Relaxed point defects in YGaO3 (Pnma)

Each is one defect in a periodic cell, named by the atoms that it adds and removes. Nearby atoms may have rearranged, and its site needn't be the most stable one. Unless it was free, the lattice is the bulk crystal's, which may come from another functional.

One interstitial F atom (FGa16O48Y16, charge -1), loosely relaxed in r2SCAN:
81
Lattice="0 0 10.5118 -5.5355 -7.5459 5.2559 5.5355 -7.5459 5.2559" pbc="T T T"
Y -0.36 -1.894 2.696
O 1.096 -3.373 3.635
O -1.653 -3.371 4.163
O -0.211 -5.594 4.772
Ga -0.039 -7.519 5.273
Y 3.158 -5.689 5.322
Y -2.397 -5.623 5.348
Ga 0.016 -3.701 5.29
Ga 0.019 -0.087 5.292
O 0.519 -1.895 5.885
O -3.861 -7.116 6.266
O 1.682 -7.145 6.267
O 1.719 -4.225 6.284
O 4.463 -7.136 6.832
O -1.091 -7.142 6.862
O -1.087 -4.183 6.91
O -2.577 -9.442 7.282
O 2.968 -9.442 7.294
Ga 2.796 -7.546 7.837
Y 0.405 -5.657 7.753
Y -0.393 -9.444 7.918
Ga -2.784 -7.556 7.859
Y -0.433 -1.898 8.01
O -2.966 -5.672 8.415
O 2.595 -5.674 8.439
O 1.076 -10.925 8.854
O -4.436 -7.965 8.892
O 1.076 -7.96 8.854
O 1.094 -3.356 8.877
O -1.659 -10.939 9.436
O 3.885 -7.963 9.415
O -1.656 -7.947 9.436
O -1.673 -3.415 9.527
O -0.171 -13.213 9.908
O -0.171 -5.669 9.908
Y 2.282 -9.44 10.227
Y -2.983 -9.441 10.443
Ga -0.003 -11.358 10.49
Ga -0.003 -7.523 10.49
Ga 0.025 -3.797 10.502
Y 3.14 -5.714 10.602
Y -2.378 -5.645 10.579
O 0.122 -9.442 11.007
O 0.218 -1.895 11.044
O 1.687 -11.68 11.508
F 3.854 -9.428 11.49
O 1.688 -7.205 11.505
O -3.815 -7.109 11.54
O 1.674 -4.222 11.521
O -1.085 -11.784 12.075
O -1.084 -7.099 12.076
O -1.072 -4.202 12.091
O 4.449 -7.14 12.161
O -2.442 -9.44 12.611
Y 0.349 -13.23 13.114
Ga -2.732 -11.323 13.125
Ga 2.738 -11.329 13.148
Ga -2.732 -7.556 13.127
Ga 2.74 -7.553 13.142
Y 0.348 -5.654 13.118
Ga -2.739 -3.789 13.092
Ga 2.748 -3.78 13.114
Y -0.205 -9.44 13.225
O 2.415 -9.441 13.212
O -2.94 -5.661 13.697
O 2.569 -5.665 13.67
O -4.441 -7.981 14.132
O 0.952 -11.133 14.179
O 0.951 -7.747 14.18
O -1.704 -10.958 14.76
O -1.704 -7.923 14.761
O 3.864 -7.921 14.777
O -0.21 -13.287 15.279
Y -3.132 -9.44 15.618
Y 2.372 -9.44 15.601
Ga -0.04 -11.366 15.781
Ga -5.51 -7.539 15.754
O 0.188 -9.441 16.267
O 1.68 -11.738 16.78
O -1.09 -11.736 17.374
Y 0.405 -13.222 18.264

One interstitial F atom (FGa16O48Y16, charge +1), loosely relaxed in r2SCAN:
81
Lattice="0 0 10.5118 -5.5355 -7.5459 5.2559 5.5355 -7.5459 5.2559" pbc="T T T"
Ga 0.005 -0.045 0.032
Y -0.389 -1.945 2.753
O 1.075 -3.439 3.63
O -1.717 -3.423 4.231
O -0.221 -5.704 4.712
Ga -0.037 -3.828 5.25
Ga -0.003 -0.034 5.208
Y -2.425 -5.708 5.282
Y 3.125 -5.708 5.329
O 0.163 -1.943 5.725
O 1.648 -7.197 6.266
O -3.862 -7.093 6.332
O 1.616 -4.23 6.28
O 4.402 -7.178 6.849
O -1.139 -7.173 6.862
O -1.18 -4.223 6.904
O -2.538 -9.526 7.278
O 2.936 -9.472 7.322
Ga -2.805 -7.727 7.828
Y 0.343 -5.689 7.772
Y -0.357 -9.492 7.936
Ga 2.747 -7.572 7.874
Ga 2.737 -3.826 7.872
Y -0.27 -1.834 7.877
O 2.543 -5.706 8.43
F -3.058 -5.789 8.465
O 1.081 -10.931 8.905
O -4.433 -8.026 8.888
O 1.061 -7.985 8.89
O 1.129 -3.373 8.912
O -1.686 -10.935 9.449
O -1.719 -7.966 9.468
O 3.838 -7.985 9.47
O -2.334 -3.788 9.488
O -1.256 -2.886 9.695
O -0.253 -5.65 9.926
O -0.187 -13.23 9.975
Y -3.154 -9.493 10.401
Y 2.367 -9.433 10.36
Ga -0.043 -11.338 10.479
Ga -0.014 -7.569 10.486
Y 3.16 -5.714 10.585
Ga 0.147 -3.826 10.59
Y -2.41 -5.761 10.723
O 0.18 -9.467 11.059
O 0.351 -1.874 11.198
O 1.639 -11.797 11.482
O -3.9 -7.24 11.547
O 1.666 -7.175 11.51
O 1.705 -4.281 11.547
O -1.173 -11.766 12.052
O -1.102 -7.184 12.102
O 4.456 -7.193 12.094
O -1.1 -4.233 12.099
O -2.625 -9.467 12.581
O 3 -9.423 12.567
Y 0.265 -13.215 12.986
Ga 2.616 -11.212 12.953
Ga -2.79 -7.593 13.14
Ga 2.766 -7.56 13.124
Y 0.366 -5.709 13.068
Ga 2.772 -3.836 13.125
Y -0.425 -9.453 13.214
O -2.965 -5.706 13.636
O 2.562 -5.701 13.684
O 0.908 -11.045 13.98
O 1.076 -7.994 14.147
O -4.439 -7.966 14.201
O -1.695 -10.973 14.726
O -1.692 -7.974 14.733
O 3.837 -7.877 14.758
O -0.19 -13.272 15.163
Y -3.105 -9.485 15.631
Ga -0.003 -11.38 15.726
Y 2.389 -9.351 15.685
Ga -0.03 -7.584 15.762
O 0.184 -9.483 16.275
O 1.599 -11.826 16.824
O -1.101 -11.793 17.341
Y 0.336 -13.236 18.31
Ga 2.738 -11.354 18.37

One interstitial F atom (FGa16O48Y16, charge +3), loosely relaxed in r2SCAN:
81
Lattice="0 0 10.5118 -5.5355 -7.5459 5.2559 5.5355 -7.5459 5.2559" pbc="T T T"
Ga 2.712 -3.768 2.673
Y -0.405 -1.872 2.758
O 1.045 -3.363 3.676
O -1.728 -3.381 4.282
O -0.234 -5.659 4.739
Ga 0.192 -7.457 5.318
Y 3.135 -5.596 5.347
Ga 0 -3.747 5.289
Y -2.456 -5.389 5.359
O 0.173 -1.867 5.831
O 1.699 -7.045 6.329
O 1.667 -4.138 6.295
F -4.038 -6.952 6.418
O -1.202 -7.11 6.812
O 4.427 -7.098 6.861
O -1.11 -4.142 6.897
O -2.658 -9.381 7.358
O 2.932 -9.402 7.37
Ga 2.735 -11.298 7.891
Ga 2.761 -7.512 7.906
Y 0.381 -5.595 7.858
Ga 2.746 -3.761 7.884
Y -0.411 -9.448 8.022
Ga -2.8 -7.542 8.006
Y -0.425 -1.902 7.971
O -3.019 -5.662 8.426
O 2.58 -5.627 8.471
O 1.067 -10.929 8.919
O -4.485 -7.935 8.92
O 1.027 -7.884 8.87
O 1.015 -3.413 8.91
O -1.718 -10.928 9.503
O -1.701 -7.953 9.506
O 3.828 -7.926 9.512
O -1.734 -3.375 9.516
O -0.198 -13.225 9.945
O -0.261 -5.646 9.985
Y -3.168 -9.444 10.434
Y 2.352 -9.386 10.426
Ga -0.024 -11.325 10.499
Ga -0.037 -7.518 10.51
Ga 5.489 -7.544 10.536
Ga -0.103 -3.777 10.54
Y 3.108 -5.679 10.643
Y -2.462 -5.614 10.601
O 0.146 -9.413 10.994
O 0.149 -1.856 11.098
O -3.926 -7.104 11.526
O 1.63 -7.142 11.545
O 1.627 -4.168 11.549
O 1.594 -11.654 11.601
O -1.115 -11.671 12.111
O -1.138 -7.126 12.115
O -1.137 -4.159 12.147
O 4.425 -7.141 12.164
O -2.582 -9.394 12.632
O 2.905 -9.428 12.599
Ga -2.854 -7.511 13.015
Y -0.311 -9.513 13.137
Ga 2.736 -7.536 13.148
Y 0.315 -5.657 13.057
Y 0.252 -13.135 13.168
Ga 2.723 -11.302 13.179
O -2.99 -5.681 13.7
O 2.524 -5.657 13.702
O 1.054 -10.924 14.215
O 1.067 -7.965 14.179
O -4.374 -8 14.274
O -1.483 -7.944 14.588
O -1.676 -10.926 14.719
O 3.813 -7.987 14.736
O -0.226 -13.184 15.313
O -2.361 -7.664 15.591
Y -3.241 -9.747 15.731
Y 2.375 -9.462 15.717
Ga 5.396 -7.565 15.736
Ga -0.049 -11.267 15.805
O 0.154 -9.346 16.361
O 1.633 -11.673 16.815
O -1.154 -11.648 17.389
Y 0.317 -13.134 18.28

One interstitial F atom (FGa16O48Y16, atomic moments summing to 0.9 μB), loosely relaxed in r2SCAN:
81
Lattice="0 0 10.5118 -5.5355 -7.5459 5.2559 5.5355 -7.5459 5.2559" pbc="T T T"
Y -0.35 -1.896 2.705
O 1.092 -3.376 3.639
O -1.66 -3.366 4.191
O -0.194 -5.638 4.73
Ga -0.023 -7.545 5.27
Y -2.386 -5.65 5.338
Y 3.146 -5.669 5.341
Ga 0.014 -3.737 5.275
Ga 0.014 -0.049 5.276
O 0.436 -1.893 5.847
O 1.692 -7.153 6.266
O -3.855 -7.128 6.271
O 1.699 -4.222 6.289
O 4.457 -7.143 6.823
O -1.093 -7.154 6.857
O -1.091 -4.224 6.88
O -2.582 -9.441 7.313
O 2.974 -9.44 7.311
Y 0.4 -5.681 7.756
Ga -2.781 -7.554 7.868
Ga 2.798 -7.545 7.851
Ga -2.769 -3.843 7.885
Y -0.393 -9.441 7.959
Y -0.279 -1.896 8.029
O -2.98 -5.681 8.443
O 2.601 -5.672 8.433
O 1.082 -10.936 8.862
O -4.444 -7.959 8.895
O 1.082 -7.946 8.864
O 1.127 -3.374 8.904
O 3.877 -7.97 9.447
O -1.672 -10.944 9.454
O -1.67 -7.939 9.455
O -1.664 -3.352 9.451
O -0.188 -13.225 9.915
O -0.187 -5.661 9.916
Y 2.274 -9.441 10.227
Y -3.041 -9.441 10.413
Ga -0.006 -11.356 10.487
Ga -0.006 -7.528 10.49
Ga 0.022 -3.796 10.5
Y -2.39 -5.666 10.597
Y 3.15 -5.686 10.595
O 0.119 -9.443 10.99
O 0.207 -1.897 11.033
O 1.682 -11.714 11.518
O 1.684 -7.169 11.52
O -3.836 -7.112 11.544
O 1.68 -4.21 11.527
F 3.8 -9.438 11.648
O -1.076 -11.756 12.091
O -1.076 -7.126 12.092
O 4.444 -7.11 12.137
O -1.078 -4.195 12.08
O -2.508 -9.44 12.584
O 2.313 -9.441 12.987
Y 0.352 -13.226 13.08
Ga -2.737 -11.326 13.126
Ga -2.737 -7.554 13.126
Ga 2.767 -7.491 13.145
Y 0.352 -5.656 13.081
Ga -2.737 -3.79 13.105
Ga 2.754 -3.781 13.123
Y -0.308 -9.44 13.198
O -2.934 -5.662 13.688
O 2.555 -5.652 13.7
O 1.032 -11.007 14.194
O -4.409 -7.963 14.159
O 1.031 -7.874 14.195
O -1.675 -10.928 14.74
O -1.676 -7.953 14.74
O 3.872 -7.986 14.708
O -0.194 -13.241 15.24
Y -3.115 -9.44 15.654
Y 2.384 -9.442 15.662
Ga -0.022 -11.334 15.781
Ga -5.512 -7.542 15.756
O 0.194 -9.44 16.319
O 1.693 -11.728 16.777
O -1.093 -11.727 17.369
Y 0.4 -13.201 18.268

One interstitial F atom (FGa16O48Y16, charge +2, atomic moments summing to 0.9 μB), loosely relaxed in r2SCAN:
81
Lattice="0 0 10.5118 -5.5355 -7.5459 5.2559 5.5355 -7.5459 5.2559" pbc="T T T"
Y -0.328 -1.905 2.71
O 1.108 -3.412 3.607
O -1.64 -3.408 4.198
O -0.203 -5.684 4.686
Ga 0.013 -3.803 5.232
Y -2.393 -5.688 5.307
Ga -0.07 -7.574 5.381
Y 3.163 -5.65 5.353
O 0.217 -1.911 5.762
O 1.709 -7.195 6.196
O -3.847 -7.166 6.266
O 1.686 -4.203 6.252
O 4.44 -7.166 6.782
O -1.065 -4.228 6.842
O -1.089 -7.161 6.904
O -2.543 -9.458 7.304
O 2.975 -9.45 7.44
Ga 2.795 -7.541 7.839
Y 0.385 -5.681 7.79
Ga 2.771 -3.802 7.839
Ga -2.759 -7.592 7.877
Ga -2.715 -3.935 7.862
Y -0.226 -1.94 7.935
Y -0.354 -9.462 7.956
O -2.958 -5.733 8.447
O 2.6 -5.678 8.362
O 1.113 -10.946 8.871
O -4.417 -7.992 8.88
O 1.108 -7.956 8.879
O 1.134 -3.414 8.888
O -1.637 -3.357 9.358
O -1.644 -10.937 9.461
O -1.646 -8.001 9.481
O 3.896 -7.923 9.451
O -0.172 -13.23 9.919
O -0.159 -5.678 9.95
Y 2.407 -9.442 10.21
Y -3.126 -9.466 10.375
Ga 0.04 -11.344 10.482
Ga -5.483 -7.555 10.459
Ga 0.032 -7.569 10.513
Y 3.185 -5.641 10.501
Ga 0.024 -3.797 10.462
Y -2.371 -5.735 10.595
O 0.156 -1.911 11.023
O 0.267 -9.453 11.056
O 1.724 -11.746 11.519
O -3.835 -7.158 11.518
O 1.761 -7.144 11.537
O 1.712 -4.188 11.499
O 4.548 -7.116 12.047
O -1.103 -4.147 12.033
O -1.057 -11.722 12.09
O -1.077 -7.138 12.084
F 3.177 -9.497 12.325
O -2.586 -9.463 12.547
Y 0.387 -13.25 13
Ga 3.006 -7.375 13.011
Y 0.367 -5.565 12.98
Ga -2.738 -7.571 13.117
Ga -2.724 -3.826 13.129
Y -0.438 -9.57 13.162
O -2.926 -5.684 13.656
O 2.576 -5.676 13.706
O 1.681 -8.532 13.92
O 1.143 -10.963 14.081
O -4.404 -7.984 14.146
O 0.656 -7.64 14.09
O 3.931 -8.027 14.605
O -1.655 -10.94 14.704
O -1.714 -7.993 14.759
O -0.145 -13.204 15.16
Ga 0.048 -11.33 15.725
Y -3.145 -9.476 15.67
Ga -5.495 -7.559 15.724
Y 2.565 -9.559 15.812
O 0.282 -9.444 16.255
O 1.738 -11.72 16.746
O -1.053 -11.734 17.332
Y 0.43 -13.187 18.266
Ga -2.728 -11.336 18.362
